Relaxed structures: Fm-3m Pd(111) on Fd-3m LaRh2(111)

4 cells of Pd(111) on 1 of LaRh2(111), with [01-1] along [10-1]; the film is strained by −2.1% and −2.1% in the plane and +2.3% along its normal. The learned potential PET-MAD placed the film on the substrate, for up to three pairs of terminations. DFT then relaxed up to 6 Å on each side of the interface, with the rest of the substrate held and the rest of the film rigid, and the same atoms of each slab alone.

The interface (La6Pd24Rh12), relaxed in r2SCAN+rVV10:
42
Lattice="5.3938 0 0 -2.6969 4.6712 0 0 0 40.32" pbc="T T F"
La 0.008 3.122 7.179
Rh 1.337 0.762 8.624
Rh 4.074 0.768 8.631
Rh 2.703 3.136 8.63
La -0.001 3.112 10.375
Rh 2.698 1.554 10.752
La 2.694 4.67 11.373
Rh 2.697 0 13.012
Rh -1.348 2.336 13.012
Rh 1.348 2.336 13.012
La 5.39 0.003 14.7
Rh -0.006 3.117 15.182
La 2.698 1.557 15.856
Rh -0.001 1.589 17.415
Rh -1.319 3.876 17.413
Rh 1.317 3.877 17.415
La 2.692 1.561 19.284
Rh 2.688 4.669 19.444
Pd -0.01 1.547 21.6
Pd -1.355 3.875 21.586
Pd 1.334 3.874 21.594
Pd 2.685 1.541 21.865
Pd -1.338 2.325 24.02
Pd 1.326 2.323 24.027
Pd -0.007 4.628 24.019
Pd 2.69 4.649 23.959
Pd 1.332 0.758 26.305
Pd 4.032 0.758 26.303
Pd -0.016 3.096 26.319
Pd 2.682 3.097 26.306
Pd -0.051 1.558 28.603
Pd 2.646 1.558 28.603
Pd -1.399 3.893 28.603
Pd 1.298 3.893 28.603
Pd 2.65 0 30.881
Pd 5.347 0 30.881
Pd 1.302 2.335 30.881
Pd 3.998 2.335 30.881
Pd 1.3 0.781 33.187
Pd 3.997 0.781 33.187
Pd -0.048 3.116 33.187
Pd 2.648 3.116 33.187

The strained slab of Fm-3m Pd(111) alone (Pd24), relaxed in r2SCAN+rVV10:
24
Lattice="5.3938 0 0 -2.6969 4.6712 0 0 0 25.6" pbc="T T F"
Pd 0.03 1.517 7.053
Pd 2.728 1.518 7.053
Pd -1.318 3.853 7.054
Pd 1.379 3.853 7.054
Pd 1.357 2.302 9.357
Pd 4.054 2.302 9.358
Pd 0.01 4.637 9.358
Pd 2.706 4.638 9.358
Pd 1.343 0.751 11.647
Pd 4.04 0.751 11.648
Pd -0.005 3.086 11.648
Pd 2.692 3.086 11.647
Pd -0.017 1.535 13.937
Pd 2.679 1.535 13.937
Pd -1.366 3.871 13.937
Pd 1.331 3.871 13.937
Pd 1.335 2.313 16.215
Pd 4.032 2.313 16.215
Pd -0.014 4.649 16.215
Pd 2.683 4.649 16.215
Pd 1.333 0.758 18.521
Pd 4.03 0.758 18.521
Pd -0.015 3.094 18.521
Pd 2.682 3.094 18.521

The interface (La6Pd24Rh12), relaxed in r2SCAN+rVV10:
42
Lattice="5.3938 0 0 -2.6969 4.6712 0 0 0 40.32" pbc="T T F"
Rh 0.007 0.001 7.02
La 0 3.104 7.248
Rh 1.365 0.775 9.058
Rh 4.032 0.78 9.055
Rh 2.696 3.092 9.05
La -0.002 3.107 10.65
Rh 2.698 1.551 11.261
La 2.695 4.665 11.789
Rh 2.697 0 13.462
Rh -1.348 2.336 13.462
Rh 1.348 2.336 13.462
La -0.002 0.007 15.114
Rh -0.004 3.123 15.625
La 2.694 1.566 16.403
Rh 0.001 1.595 17.805
Rh -1.321 3.887 17.804
Rh 1.33 3.89 17.807
Pd 0.015 0.013 19.85
La 2.714 1.572 20.255
Pd 0.008 1.608 21.919
Pd -1.318 3.903 21.93
Pd 1.333 3.902 21.923
Pd 1.368 0.812 24.167
Pd 4.049 0.809 24.165
Pd 0.009 3.141 24.181
Pd 2.706 3.129 24.168
Pd 0.019 0.024 26.486
Pd 2.717 0.026 26.47
Pd -1.331 2.357 26.47
Pd 1.369 2.358 26.469
Pd 0.044 1.566 28.77
Pd 2.741 1.566 28.77
Pd -1.305 3.902 28.77
Pd 1.392 3.902 28.77
Pd 1.393 0.784 31.048
Pd 4.09 0.784 31.048
Pd 0.045 3.119 31.048
Pd 2.742 3.119 31.048
Pd 0.047 0.008 33.354
Pd 2.744 0.008 33.354
Pd -1.302 2.343 33.354
Pd 1.395 2.343 33.354
